Relaxed surfaces of Cd2Cl7Bi (P21)

Miller indices refer to the conventional cell with roughly a = 6.7 Å, b = 7.7 Å, c = 12.5 Å, beta = 100.2°. A slab's termination, or an adsorbate's site, needn't be the most stable one. Unless it was free, the lattice is the bulk crystal's, which may come from another functional.

A (001) slab (2 Bi, 4 Cd and 14 Cl atoms), relaxed in r2SCAN+rVV10 with the first 6 atoms held:
20
Lattice="6.5015 0 0 0 7.5381 0 0 0 23.8713" pbc="T T F"
Cl 4.316 1.848 10.196
Cl 1.073 3.711 10.214
Cl 4.308 5.581 10.203
Cl 1.069 7.483 10.25
Cl 4.351 0.075 13.132
Cl 5.304 3.841 13.104
Cl 3.223 3.713 7.249
Cl 6.482 1.817 7.263
Cl 6.48 5.611 7.266
Cl 3.232 7.481 7.271
Cd 2.144 1.827 8.738
Cd 5.401 3.714 8.719
Cd 2.143 5.598 8.738
Cd 5.401 7.483 8.766
Cl 1.981 3.047 14.766
Cl 1.196 6.811 14.826
Bi 6.097 2.237 14.852
Bi 3.582 6.001 14.882
Cl 5.356 3.822 16.638
Cl 4.338 0.049 16.658
